Relaxed crystal structures

FeAl8Si7O28 (P1), relaxed in r2SCAN:
{"group": "P1", "cell": {"a": 6.971, "b": 9.616, "c": 7.649, "alpha": 113.53, "beta": 89.18, "gamma": 90.05}, "sites": [["Al", "1a", 0.5638, 0.5218, 0.1866], ["Al", "1a", 0.9356, 0.4834, 0.3115], ["Al", "1a", 0.685, 0.979, 0.4123], ["Al", "1a", 0.807, 0.021, 0.0809], ["Al", "1a", 0.0657, 0.5275, 0.6848], ["Al", "1a", 0.4338, 0.4761, 0.8142], ["Al", "1a", 0.1798, 0.9758, 0.9163], ["Al", "1a", 0.322, 0.0154, 0.5897], ["Fe", "1a", 0.1525, 0.2034, 0.3606], ["Si", "1a", 0.3374, 0.794, 0.1541], ["Si", "1a", 0.6047, 0.3014, 0.4061], ["Si", "1a", 0.9103, 0.708, 0.1082], ["Si", "1a", 0.6568, 0.2049, 0.8502], ["Si", "1a", 0.8389, 0.7967, 0.6479], ["Si", "1a", 0.0893, 0.2928, 0.8912], ["Si", "1a", 0.4127, 0.7033, 0.6077], ["O", "1a", 0.1225, 0.7498, 0.1999], ["O", "1a", 0.3862, 0.2609, 0.3339], ["O", "1a", 0.4472, 0.8929, 0.3567], ["O", "1a", 0.0419, 0.1006, 0.1328], ["O", "1a", 0.8021, 0.6069, 0.2104], ["O", "1a", 0.6966, 0.3975, 0.2887], ["O", "1a", 0.8315, 0.8953, 0.5241], ["O", "1a", 0.6528, 0.105, 0.9735], ["O", "1a", 0.4135, 0.6079, 0.3839], ["O", "1a", 0.0871, 0.3958, 0.1134], ["O", "1a", 0.9682, 0.6416, 0.5454], ["O", "1a", 0.534, 0.3654, 0.9534], ["O", "1a", 0.2911, 0.8641, 0.6703], ["O", "1a", 0.2108, 0.1313, 0.833], ["O", "1a", 0.6265, 0.7476, 0.6924], ["O", "1a", 0.8738, 0.2473, 0.8084], ["O", "1a", 0.9399, 0.8948, 0.8523], ["O", "1a", 0.5542, 0.1072, 0.6432], ["O", "1a", 0.3078, 0.603, 0.7125], ["O", "1a", 0.1949, 0.3868, 0.776], ["O", "1a", 0.3299, 0.8924, 0.0292], ["O", "1a", 0.1533, 0.0772, 0.466], ["O", "1a", 0.9207, 0.6113, 0.8848], ["O", "1a", 0.604, 0.4006, 0.6297], ["O", "1a", 0.4582, 0.6323, 0.0489], ["O", "1a", 0.022, 0.3801, 0.4542], ["O", "1a", 0.7853, 0.8668, 0.1632], ["O", "1a", 0.7176, 0.136, 0.3382]]}

FeAl7Si8O28 (P1), relaxed in r2SCAN:
{"group": "P1", "cell": {"a": 6.918, "b": 9.575, "c": 7.707, "alpha": 113.67, "beta": 89.98, "gamma": 90.18}, "sites": [["Fe", "1a", 0.5559, 0.5211, 0.1917], ["Al", "1a", 0.9419, 0.4786, 0.3143], ["Al", "1a", 0.6875, 0.9748, 0.4139], ["Al", "1a", 0.8134, 0.0218, 0.0861], ["Al", "1a", 0.0619, 0.5216, 0.688], ["Al", "1a", 0.4348, 0.4769, 0.812], ["Al", "1a", 0.1847, 0.9813, 0.9159], ["Al", "1a", 0.3137, 0.0213, 0.5838], ["Si", "1a", 0.1624, 0.2052, 0.3477], ["Si", "1a", 0.3434, 0.798, 0.1463], ["Si", "1a", 0.5929, 0.2922, 0.3944], ["Si", "1a", 0.9109, 0.7047, 0.1041], ["Si", "1a", 0.6588, 0.202, 0.8464], ["Si", "1a", 0.8414, 0.7949, 0.6511], ["Si", "1a", 0.09, 0.2955, 0.894], ["Si", "1a", 0.4039, 0.7082, 0.6133], ["O", "1a", 0.1277, 0.7522, 0.1868], ["O", "1a", 0.3784, 0.2487, 0.3021], ["O", "1a", 0.4453, 0.8921, 0.3547], ["O", "1a", 0.0551, 0.106, 0.1436], ["O", "1a", 0.8155, 0.6075, 0.2171], ["O", "1a", 0.7049, 0.3901, 0.2919], ["O", "1a", 0.8412, 0.8928, 0.5261], ["O", "1a", 0.6636, 0.1066, 0.9744], ["O", "1a", 0.3917, 0.6073, 0.3902], ["O", "1a", 0.09, 0.3924, 0.1167], ["O", "1a", 0.9627, 0.6335, 0.5514], ["O", "1a", 0.5301, 0.3592, 0.9399], ["O", "1a", 0.2844, 0.8686, 0.6675], ["O", "1a", 0.2115, 0.1343, 0.8332], ["O", "1a", 0.6235, 0.7494, 0.6892], ["O", "1a", 0.874, 0.2503, 0.8065], ["O", "1a", 0.9437, 0.8947, 0.8577], ["O", "1a", 0.5571, 0.0998, 0.6408], ["O", "1a", 0.3023, 0.6079, 0.718], ["O", "1a", 0.1919, 0.3956, 0.788], ["O", "1a", 0.3415, 0.8998, 0.0262], ["O", "1a", 0.1663, 0.107, 0.4722], ["O", "1a", 0.9085, 0.6051, 0.8821], ["O", "1a", 0.584, 0.3923, 0.6158], ["O", "1a", 0.4647, 0.6378, 0.0399], ["O", "1a", 0.0433, 0.3671, 0.4515], ["O", "1a", 0.7873, 0.8651, 0.1645], ["O", "1a", 0.7136, 0.1311, 0.3361]]}

FeAl8Si7O28 (P1), relaxed in PBE0:
{"group": "P1", "cell": {"a": 7.001, "b": 9.61, "c": 7.642, "alpha": 113.38, "beta": 89.17, "gamma": 89.95}, "sites": [["Al", "1a", 0.5638, 0.5218, 0.1866], ["Al", "1a", 0.9326, 0.4817, 0.3131], ["Al", "1a", 0.6818, 0.9777, 0.4109], ["Al", "1a", 0.8067, 0.0204, 0.0805], ["Al", "1a", 0.0644, 0.5275, 0.685], ["Al", "1a", 0.4308, 0.4754, 0.8146], ["Al", "1a", 0.1761, 0.9734, 0.9141], ["Al", "1a", 0.3218, 0.0162, 0.5905], ["Fe", "1a", 0.1538, 0.2032, 0.3565], ["Si", "1a", 0.3346, 0.7931, 0.1536], ["Si", "1a", 0.6023, 0.2999, 0.4056], ["Si", "1a", 0.9095, 0.7077, 0.1087], ["Si", "1a", 0.6566, 0.2049, 0.8497], ["Si", "1a", 0.8357, 0.7956, 0.6472], ["Si", "1a", 0.0862, 0.292, 0.8914], ["Si", "1a", 0.4117, 0.703, 0.6075], ["O", "1a", 0.1206, 0.7502, 0.2005], ["O", "1a", 0.386, 0.2581, 0.3306], ["O", "1a", 0.4437, 0.8941, 0.3556], ["O", "1a", 0.0414, 0.0968, 0.132], ["O", "1a", 0.8014, 0.6056, 0.2094], ["O", "1a", 0.6943, 0.3974, 0.2902], ["O", "1a", 0.8272, 0.8936, 0.5225], ["O", "1a", 0.6544, 0.1058, 0.9739], ["O", "1a", 0.4146, 0.6086, 0.3839], ["O", "1a", 0.0817, 0.392, 0.114], ["O", "1a", 0.9647, 0.641, 0.5454], ["O", "1a", 0.5341, 0.3653, 0.9536], ["O", "1a", 0.2901, 0.8637, 0.6692], ["O", "1a", 0.2073, 0.13, 0.8318], ["O", "1a", 0.6241, 0.7472, 0.6923], ["O", "1a", 0.8723, 0.2472, 0.8073], ["O", "1a", 0.937, 0.8941, 0.8504], ["O", "1a", 0.5531, 0.1063, 0.6438], ["O", "1a", 0.3061, 0.6021, 0.7111], ["O", "1a", 0.1929, 0.3881, 0.7799], ["O", "1a", 0.3261, 0.89, 0.0268], ["O", "1a", 0.1545, 0.0831, 0.4692], ["O", "1a", 0.9215, 0.6122, 0.8856], ["O", "1a", 0.598, 0.3981, 0.6289], ["O", "1a", 0.4554, 0.6317, 0.0492], ["O", "1a", 0.0209, 0.3797, 0.4566], ["O", "1a", 0.7839, 0.866, 0.1629], ["O", "1a", 0.7156, 0.135, 0.3377]]}

PdAl8Si7O28 (P1), relaxed in r2SCAN:
{"group": "P1", "cell": {"a": 6.926, "b": 9.767, "c": 7.63, "alpha": 114.75, "beta": 89.41, "gamma": 90.6}, "sites": [["Al", "1a", 0.5638, 0.5218, 0.1866], ["Al", "1a", 0.945, 0.4887, 0.2992], ["Al", "1a", 0.6845, 0.9829, 0.4127], ["Al", "1a", 0.819, 0.0283, 0.0899], ["Al", "1a", 0.0629, 0.552, 0.6758], ["Al", "1a", 0.4361, 0.4703, 0.8069], ["Al", "1a", 0.196, 0.9851, 0.9381], ["Al", "1a", 0.3231, 0.0062, 0.595], ["Pd", "1a", 0.1572, 0.2156, 0.42], ["Si", "1a", 0.34, 0.7895, 0.1555], ["Si", "1a", 0.5966, 0.3026, 0.3896], ["Si", "1a", 0.9105, 0.7106, 0.1075], ["Si", "1a", 0.661, 0.2047, 0.8484], ["Si", "1a", 0.8434, 0.809, 0.6551], ["Si", "1a", 0.0951, 0.2849, 0.8775], ["Si", "1a", 0.4224, 0.7058, 0.6183], ["O", "1a", 0.1247, 0.7444, 0.1993], ["O", "1a", 0.3793, 0.2726, 0.2978], ["O", "1a", 0.4525, 0.8856, 0.3606], ["O", "1a", 0.0594, 0.1059, 0.155], ["O", "1a", 0.8017, 0.6096, 0.2064], ["O", "1a", 0.7038, 0.3987, 0.2808], ["O", "1a", 0.8266, 0.9049, 0.5333], ["O", "1a", 0.6674, 0.1082, 0.9727], ["O", "1a", 0.4215, 0.6105, 0.3915], ["O", "1a", 0.0942, 0.4072, 0.0939], ["O", "1a", 0.973, 0.6568, 0.5412], ["O", "1a", 0.5393, 0.3646, 0.9481], ["O", "1a", 0.3022, 0.8647, 0.6843], ["O", "1a", 0.2148, 0.1294, 0.8391], ["O", "1a", 0.6372, 0.7523, 0.7057], ["O", "1a", 0.8776, 0.2417, 0.7939], ["O", "1a", 0.9523, 0.9037, 0.8618], ["O", "1a", 0.5503, 0.1083, 0.6424], ["O", "1a", 0.3121, 0.6052, 0.7192], ["O", "1a", 0.2068, 0.3549, 0.7338], ["O", "1a", 0.3404, 0.889, 0.0358], ["O", "1a", 0.1453, 0.0394, 0.4533], ["O", "1a", 0.9245, 0.612, 0.8804], ["O", "1a", 0.5991, 0.3987, 0.6173], ["O", "1a", 0.4554, 0.6261, 0.0472], ["O", "1a", 0.0388, 0.4029, 0.449], ["O", "1a", 0.7914, 0.8703, 0.1651], ["O", "1a", 0.7076, 0.1381, 0.3349]]}

PdAl8Si7O28 (P1), relaxed in r2SCAN:
{"group": "P1", "cell": {"a": 6.991, "b": 9.645, "c": 7.69, "alpha": 113.67, "beta": 89.69, "gamma": 89.38}, "sites": [["Al", "1a", 0.5638, 0.5218, 0.1866], ["Al", "1a", 0.9374, 0.4803, 0.3145], ["Al", "1a", 0.6765, 0.9784, 0.4105], ["Al", "1a", 0.8015, 0.0186, 0.0781], ["Al", "1a", 0.0602, 0.5256, 0.6888], ["Al", "1a", 0.4285, 0.4734, 0.8143], ["Al", "1a", 0.1725, 0.9727, 0.9149], ["Al", "1a", 0.3192, 0.012, 0.5975], ["Pd", "1a", 0.1739, 0.1918, 0.3664], ["Si", "1a", 0.3302, 0.7928, 0.1552], ["Si", "1a", 0.6037, 0.3017, 0.3949], ["Si", "1a", 0.905, 0.707, 0.1099], ["Si", "1a", 0.6547, 0.2033, 0.849], ["Si", "1a", 0.8306, 0.7918, 0.6472], ["Si", "1a", 0.0878, 0.2911, 0.8963], ["Si", "1a", 0.4098, 0.6986, 0.6093], ["O", "1a", 0.1168, 0.7508, 0.2018], ["O", "1a", 0.3926, 0.2743, 0.2942], ["O", "1a", 0.4361, 0.8965, 0.3584], ["O", "1a", 0.0335, 0.0984, 0.1199], ["O", "1a", 0.8003, 0.6062, 0.2106], ["O", "1a", 0.7013, 0.3981, 0.2851], ["O", "1a", 0.8119, 0.8883, 0.5229], ["O", "1a", 0.6469, 0.1019, 0.9689], ["O", "1a", 0.4148, 0.6079, 0.3854], ["O", "1a", 0.087, 0.3961, 0.1168], ["O", "1a", 0.9664, 0.6402, 0.5455], ["O", "1a", 0.5359, 0.3663, 0.9512], ["O", "1a", 0.2897, 0.8607, 0.6735], ["O", "1a", 0.2132, 0.1307, 0.8383], ["O", "1a", 0.6229, 0.7399, 0.696], ["O", "1a", 0.8726, 0.2445, 0.8127], ["O", "1a", 0.9338, 0.8906, 0.8488], ["O", "1a", 0.5486, 0.1078, 0.6426], ["O", "1a", 0.302, 0.6002, 0.7129], ["O", "1a", 0.1914, 0.3847, 0.7808], ["O", "1a", 0.3223, 0.8919, 0.0324], ["O", "1a", 0.1188, 0.0628, 0.4895], ["O", "1a", 0.916, 0.6108, 0.8872], ["O", "1a", 0.5842, 0.3929, 0.6183], ["O", "1a", 0.4522, 0.6315, 0.0504], ["O", "1a", 0.0059, 0.3797, 0.467], ["O", "1a", 0.7793, 0.8662, 0.1636], ["O", "1a", 0.705, 0.1329, 0.3322]]}

NiAl8Si7O28 (P1), relaxed in r2SCAN:
{"group": "P1", "cell": {"a": 6.956, "b": 9.6, "c": 7.671, "alpha": 113.52, "beta": 89.74, "gamma": 89.72}, "sites": [["Al", "1a", 0.5638, 0.5218, 0.1866], ["Al", "1a", 0.9371, 0.4795, 0.3146], ["Al", "1a", 0.6814, 0.9784, 0.4114], ["Al", "1a", 0.8083, 0.02, 0.0803], ["Al", "1a", 0.0619, 0.5244, 0.6877], ["Al", "1a", 0.4315, 0.476, 0.8143], ["Al", "1a", 0.1791, 0.975, 0.9151], ["Al", "1a", 0.319, 0.0167, 0.5922], ["Ni", "1a", 0.1617, 0.2021, 0.3549], ["Si", "1a", 0.3355, 0.7941, 0.1524], ["Si", "1a", 0.5995, 0.2985, 0.3957], ["Si", "1a", 0.9068, 0.7065, 0.108], ["Si", "1a", 0.657, 0.2043, 0.8492], ["Si", "1a", 0.8359, 0.7941, 0.6475], ["Si", "1a", 0.0892, 0.2933, 0.8954], ["Si", "1a", 0.4092, 0.7016, 0.6069], ["O", "1a", 0.1201, 0.7526, 0.1984], ["O", "1a", 0.3849, 0.2592, 0.3012], ["O", "1a", 0.4397, 0.8963, 0.3575], ["O", "1a", 0.0446, 0.0984, 0.1276], ["O", "1a", 0.8024, 0.6062, 0.2118], ["O", "1a", 0.6976, 0.3966, 0.2863], ["O", "1a", 0.8266, 0.8924, 0.5232], ["O", "1a", 0.6533, 0.1042, 0.9717], ["O", "1a", 0.4124, 0.6065, 0.3833], ["O", "1a", 0.0873, 0.3949, 0.1171], ["O", "1a", 0.9659, 0.6387, 0.5465], ["O", "1a", 0.5363, 0.3663, 0.9513], ["O", "1a", 0.288, 0.8633, 0.6682], ["O", "1a", 0.213, 0.132, 0.835], ["O", "1a", 0.6238, 0.7453, 0.6923], ["O", "1a", 0.874, 0.2472, 0.8096], ["O", "1a", 0.9387, 0.8923, 0.8512], ["O", "1a", 0.5528, 0.107, 0.6425], ["O", "1a", 0.3038, 0.603, 0.713], ["O", "1a", 0.1932, 0.3893, 0.7836], ["O", "1a", 0.3322, 0.8912, 0.0263], ["O", "1a", 0.1418, 0.089, 0.4814], ["O", "1a", 0.9146, 0.609, 0.8852], ["O", "1a", 0.5862, 0.3941, 0.6187], ["O", "1a", 0.4569, 0.6325, 0.0499], ["O", "1a", 0.0177, 0.3758, 0.4614], ["O", "1a", 0.7814, 0.8659, 0.163], ["O", "1a", 0.7107, 0.1336, 0.3337]]}

CoAl7Si8O28 (P1), relaxed in r2SCAN:
{"group": "P1", "cell": {"a": 6.922, "b": 9.58, "c": 7.694, "alpha": 113.8, "beta": 89.93, "gamma": 90.21}, "sites": [["Co", "1a", 0.5557, 0.5224, 0.1941], ["Al", "1a", 0.9387, 0.4779, 0.3139], ["Al", "1a", 0.6866, 0.9753, 0.4142], ["Al", "1a", 0.8128, 0.0218, 0.0865], ["Al", "1a", 0.0622, 0.5214, 0.6877], ["Al", "1a", 0.4356, 0.4775, 0.8139], ["Al", "1a", 0.1841, 0.9819, 0.9167], ["Al", "1a", 0.3138, 0.0223, 0.5843], ["Si", "1a", 0.1612, 0.2053, 0.3487], ["Si", "1a", 0.3424, 0.7974, 0.1463], ["Si", "1a", 0.5919, 0.2923, 0.3942], ["Si", "1a", 0.9098, 0.7046, 0.1046], ["Si", "1a", 0.6593, 0.2033, 0.8487], ["Si", "1a", 0.842, 0.7949, 0.6506], ["Si", "1a", 0.0905, 0.2961, 0.895], ["Si", "1a", 0.4054, 0.7094, 0.6148], ["O", "1a", 0.1266, 0.752, 0.1885], ["O", "1a", 0.377, 0.2484, 0.3032], ["O", "1a", 0.4442, 0.8931, 0.3552], ["O", "1a", 0.0541, 0.1062, 0.144], ["O", "1a", 0.8133, 0.6058, 0.2155], ["O", "1a", 0.7035, 0.3899, 0.2919], ["O", "1a", 0.8398, 0.8925, 0.5254], ["O", "1a", 0.6629, 0.1063, 0.9747], ["O", "1a", 0.3975, 0.6082, 0.388], ["O", "1a", 0.0904, 0.3931, 0.1183], ["O", "1a", 0.9635, 0.6338, 0.5506], ["O", "1a", 0.5329, 0.3622, 0.9438], ["O", "1a", 0.2848, 0.8684, 0.6665], ["O", "1a", 0.2122, 0.1348, 0.8341], ["O", "1a", 0.6244, 0.7494, 0.69], ["O", "1a", 0.8747, 0.2504, 0.8077], ["O", "1a", 0.9438, 0.8951, 0.8574], ["O", "1a", 0.5568, 0.1014, 0.6424], ["O", "1a", 0.3028, 0.6065, 0.7143], ["O", "1a", 0.1927, 0.396, 0.7888], ["O", "1a", 0.3395, 0.8989, 0.0256], ["O", "1a", 0.1646, 0.1072, 0.4733], ["O", "1a", 0.909, 0.6055, 0.8817], ["O", "1a", 0.5839, 0.3923, 0.6165], ["O", "1a", 0.4641, 0.6388, 0.039], ["O", "1a", 0.0414, 0.3669, 0.4521], ["O", "1a", 0.7869, 0.8652, 0.1645], ["O", "1a", 0.7127, 0.1311, 0.3362]]}

CuAl8Si7O28 (P1), relaxed in r2SCAN:
{"group": "P1", "cell": {"a": 6.944, "b": 9.601, "c": 7.681, "alpha": 113.54, "beta": 89.79, "gamma": 89.93}, "sites": [["Al", "1a", 0.5638, 0.5218, 0.1866], ["Al", "1a", 0.9371, 0.4803, 0.3142], ["Al", "1a", 0.6846, 0.9793, 0.4118], ["Al", "1a", 0.8094, 0.0198, 0.0805], ["Al", "1a", 0.0638, 0.5264, 0.6907], ["Al", "1a", 0.4333, 0.4766, 0.8141], ["Al", "1a", 0.1841, 0.9766, 0.9152], ["Al", "1a", 0.3215, 0.0172, 0.5911], ["Cu", "1a", 0.1551, 0.2029, 0.3574], ["Si", "1a", 0.3376, 0.7943, 0.152], ["Si", "1a", 0.5954, 0.2957, 0.3924], ["Si", "1a", 0.9078, 0.7065, 0.1079], ["Si", "1a", 0.6591, 0.2048, 0.8491], ["Si", "1a", 0.8386, 0.7952, 0.648], ["Si", "1a", 0.0915, 0.2942, 0.8962], ["Si", "1a", 0.4107, 0.7025, 0.6069], ["O", "1a", 0.1222, 0.7513, 0.1971], ["O", "1a", 0.3878, 0.2421, 0.2858], ["O", "1a", 0.4421, 0.8971, 0.357], ["O", "1a", 0.0463, 0.1003, 0.1248], ["O", "1a", 0.8034, 0.6063, 0.2121], ["O", "1a", 0.6961, 0.3962, 0.2865], ["O", "1a", 0.8303, 0.8932, 0.5235], ["O", "1a", 0.6564, 0.1037, 0.9703], ["O", "1a", 0.4131, 0.6068, 0.3836], ["O", "1a", 0.0883, 0.3952, 0.1181], ["O", "1a", 0.9675, 0.6393, 0.5468], ["O", "1a", 0.5382, 0.3665, 0.9507], ["O", "1a", 0.2906, 0.8644, 0.6682], ["O", "1a", 0.2163, 0.1334, 0.8351], ["O", "1a", 0.626, 0.7463, 0.6922], ["O", "1a", 0.8761, 0.2481, 0.8097], ["O", "1a", 0.9422, 0.8928, 0.8519], ["O", "1a", 0.556, 0.1069, 0.6421], ["O", "1a", 0.3057, 0.6048, 0.7142], ["O", "1a", 0.1936, 0.3928, 0.7871], ["O", "1a", 0.3341, 0.8905, 0.0253], ["O", "1a", 0.1409, 0.0903, 0.4869], ["O", "1a", 0.9129, 0.6097, 0.885], ["O", "1a", 0.581, 0.3916, 0.615], ["O", "1a", 0.4591, 0.6328, 0.0502], ["O", "1a", 0.0189, 0.3789, 0.4635], ["O", "1a", 0.7836, 0.8661, 0.1634], ["O", "1a", 0.7158, 0.1342, 0.3341]]}

Al7VSi8O28 (P1), relaxed in r2SCAN:
{"group": "P1", "cell": {"a": 6.929, "b": 9.576, "c": 7.718, "alpha": 113.78, "beta": 89.8, "gamma": 90.33}, "sites": [["V", "1a", 0.5624, 0.5205, 0.1864], ["Al", "1a", 0.9427, 0.4769, 0.3152], ["Al", "1a", 0.687, 0.9746, 0.4137], ["Al", "1a", 0.8136, 0.0224, 0.0867], ["Al", "1a", 0.0624, 0.5217, 0.6876], ["Al", "1a", 0.4333, 0.4782, 0.8112], ["Al", "1a", 0.1848, 0.9811, 0.9154], ["Al", "1a", 0.3139, 0.0209, 0.5832], ["Si", "1a", 0.1636, 0.2047, 0.3477], ["Si", "1a", 0.3427, 0.798, 0.146], ["Si", "1a", 0.5935, 0.2926, 0.3951], ["Si", "1a", 0.9119, 0.7056, 0.1038], ["Si", "1a", 0.659, 0.201, 0.8465], ["Si", "1a", 0.8408, 0.7947, 0.6515], ["Si", "1a", 0.0901, 0.2956, 0.8942], ["Si", "1a", 0.4056, 0.7079, 0.6125], ["O", "1a", 0.1271, 0.7527, 0.1887], ["O", "1a", 0.3794, 0.2483, 0.3023], ["O", "1a", 0.4449, 0.8932, 0.3538], ["O", "1a", 0.0553, 0.1063, 0.144], ["O", "1a", 0.8154, 0.6054, 0.2142], ["O", "1a", 0.7072, 0.3902, 0.2947], ["O", "1a", 0.839, 0.8909, 0.5246], ["O", "1a", 0.6635, 0.1067, 0.9751], ["O", "1a", 0.3992, 0.6099, 0.3897], ["O", "1a", 0.0911, 0.3929, 0.117], ["O", "1a", 0.9624, 0.6334, 0.551], ["O", "1a", 0.531, 0.3595, 0.9395], ["O", "1a", 0.2857, 0.8686, 0.6676], ["O", "1a", 0.2114, 0.1345, 0.833], ["O", "1a", 0.6237, 0.7501, 0.6925], ["O", "1a", 0.8739, 0.2506, 0.8079], ["O", "1a", 0.9436, 0.8955, 0.8573], ["O", "1a", 0.5574, 0.0994, 0.6414], ["O", "1a", 0.3018, 0.6075, 0.7158], ["O", "1a", 0.1916, 0.3958, 0.7882], ["O", "1a", 0.3393, 0.8999, 0.0264], ["O", "1a", 0.1665, 0.1069, 0.4725], ["O", "1a", 0.9097, 0.6056, 0.8821], ["O", "1a", 0.5834, 0.3914, 0.6167], ["O", "1a", 0.4623, 0.6385, 0.0378], ["O", "1a", 0.0451, 0.3669, 0.4519], ["O", "1a", 0.7877, 0.8652, 0.1644], ["O", "1a", 0.7137, 0.1309, 0.3365]]}
